Relaxed surfaces of MoZnGa3 (R-3m)

Miller indices refer to the conventional cell with roughly a = 8.3 Å, c = 5.1 Å. A slab's termination, or an adsorbate's site, needn't be the most stable one. Unless it was free, the lattice is the bulk crystal's, which may come from another functional.

A (10-11) slab (24 Ga, 8 Mo and 8 Zn atoms), relaxed in r2SCAN with the first 14 atoms held:
40
Lattice="5.8571 0 0 0 8.1948 0 0 0 31.3136" pbc="T T F"
Zn 1.278 0 13.565
Ga 4.206 0 13.565
Ga 1.278 4.097 13.565
Zn 4.206 4.097 13.565
Mo 5.609 0 15.657
Ga 1.216 2.049 15.657
Ga 4.144 2.049 15.657
Mo 2.68 4.097 15.657
Ga 1.216 6.146 15.657
Ga 4.144 6.146 15.657
Ga 1.154 0 17.749
Zn 4.082 0 17.749
Zn 1.154 4.097 17.749
Ga 4.082 4.097 17.749
Ga 2.856 1.989 8.972
Ga 2.801 6.271 8.994
Zn 4.524 0.019 9.23
Mo 1.343 0.06 9.342
Ga 0.044 2.344 9.417
Zn 5.812 5.956 9.385
Ga 3.835 4.129 9.656
Mo 2.78 0.008 11.347
Mo 5.773 4.088 11.39
Ga 1.349 2.014 11.736
Ga 4.262 6.118 11.733
Ga 1.326 6.188 11.663
Ga 4.238 2.096 11.758
Ga 4.027 2.02 19.581
Ga 1.082 6.111 19.578
Ga 4.051 6.193 19.556
Ga 1.105 2.091 19.65
Mo 2.516 8.185 19.924
Mo 5.509 4.105 19.966
Ga 4.454 0.032 21.658
Zn 2.477 1.858 21.929
Ga 2.388 6.441 21.896
Mo 1.089 4.157 21.971
Zn 3.765 4.116 22.083
Ga 5.488 2.174 22.32
Ga 5.432 6.087 22.342

A (10-11) slab (12 Ga, 4 Mo and 4 Zn atoms), relaxed in r2SCAN with the first 10 atoms held:
20
Lattice="5.0364 0 0 -1.6306 4.7651 0 0 0 29.2219" pbc="T T F"
Mo 1.631 2.281 11.473
Ga 4.149 2.281 11.473
Ga 0.815 4.664 11.473
Zn 0.743 1.04 13.565
Ga 2.446 3.422 13.565
Ga 4.077 2.18 15.657
Ga 0.743 4.563 15.657
Mo 3.261 4.563 15.657
Ga 0.671 0.939 17.749
Zn 2.374 3.321 17.749
Mo 0.013 0.018 7.316
Ga 3.986 2.329 7.635
Ga 0.913 4.525 7.635
Ga 0.791 1.106 9.423
Zn 2.578 3.607 9.505
Ga 3.982 2.08 19.73
Ga 0.679 4.441 19.73
Mo 1.471 2.058 19.883
Zn 0.471 0.659 21.726
Ga 2.447 3.423 21.704

A (11-20) slab (12 Ga, 4 Mo and 4 Zn atoms), relaxed in r2SCAN:
20
Lattice="5.0364 0 0 -1.7751 4.8651 0 0 0 30.9696" pbc="T T F"
Ga 3.187 4.738 8.915
Mo 1.555 2.303 9.339
Ga 4.073 2.304 9.454
Zn 0.669 4.736 9.557
Ga 0.771 1.207 11.503
Ga 2.339 3.398 11.503
Mo 3.187 4.735 13.422
Zn 4.074 2.302 13.518
Ga 0.668 4.735 13.506
Ga 0.741 1.086 15.485
Ga 2.371 3.518 15.485
Mo 1.556 2.302 17.547
Ga 4.074 2.303 17.463
Zn 0.668 4.735 17.451
Ga 0.709 0.965 19.466
Ga 2.402 3.64 19.467
Zn 4.075 2.303 21.413
Ga 0.668 4.737 21.515
Mo 3.186 4.736 21.631
Ga 1.556 2.305 22.054

A (21-31) slab (36 Ga, 12 Mo and 12 Zn atoms), relaxed in r2SCAN:
60
Lattice="8.3705 0 0 0.1738 10.0712 0 0 0 28.8711" pbc="T T F"
Ga 1.967 9.004 7.562
Mo 8.206 9.798 8.526
Mo 0.304 4.7 8.574
Ga 0.165 7.247 8.602
Ga 3.703 7.614 8.592
Ga 8.17 2.248 8.702
Ga 2.3 3.195 9.431
Zn 6.256 8.269 9.513
Zn 1.876 0.555 9.723
Ga 6.527 5.561 9.679
Ga 6.202 0.858 9.922
Zn 2.203 5.829 9.895
Mo 4.023 1.738 10.767
Mo 4.474 6.739 10.76
Ga 4.421 4.22 10.868
Ga 0.19 9.147 10.916
Ga 4.178 9.286 10.942
Ga 8.428 4.129 10.971
Zn 6.295 2.562 12.091
Ga 2.389 7.528 12.126
Zn 6.538 7.522 12.174
Ga 2.209 2.554 12.3
Ga 4.295 0.923 13.168
Ga 4.433 5.92 13.201
Ga 0.086 0.848 13.285
Mo 0.102 3.364 13.325
Ga 0.21 5.885 13.312
Mo 0.32 8.394 13.268
Zn 2.46 9.255 14.404
Ga 6.63 9.292 14.394
Zn 2.247 4.288 14.467
Ga 6.448 4.252 14.477
Mo 4.431 0.109 15.546
Ga 4.447 2.624 15.586
Mo 4.387 5.15 15.603
Ga 4.497 7.659 15.559
Ga 0.238 2.55 15.703
Ga 0.273 7.624 15.67
Ga 2.324 0.918 16.571
Ga 2.318 6.016 16.745
Zn 6.539 6.022 16.697
Zn 6.609 0.911 16.78
Ga 0.528 4.257 17.929
Ga 4.649 9.415 17.9
Ga 4.517 4.397 17.955
Ga 0.286 9.324 18.003
Mo 0.51 1.735 18.105
Mo 0.233 6.805 18.111
Ga 6.701 2.614 18.949
Zn 2.504 7.715 18.976
Zn 2.656 2.918 19.148
Ga 6.55 7.983 19.192
Ga 2.233 0.278 19.44
Zn 6.821 5.275 19.358
Ga 4.733 1.225 20.169
Mo 4.871 3.746 20.345
Ga 1.003 5.93 20.279
Ga 4.541 6.297 20.27
Mo 4.402 8.844 20.297
Ga 2.74 4.539 21.309
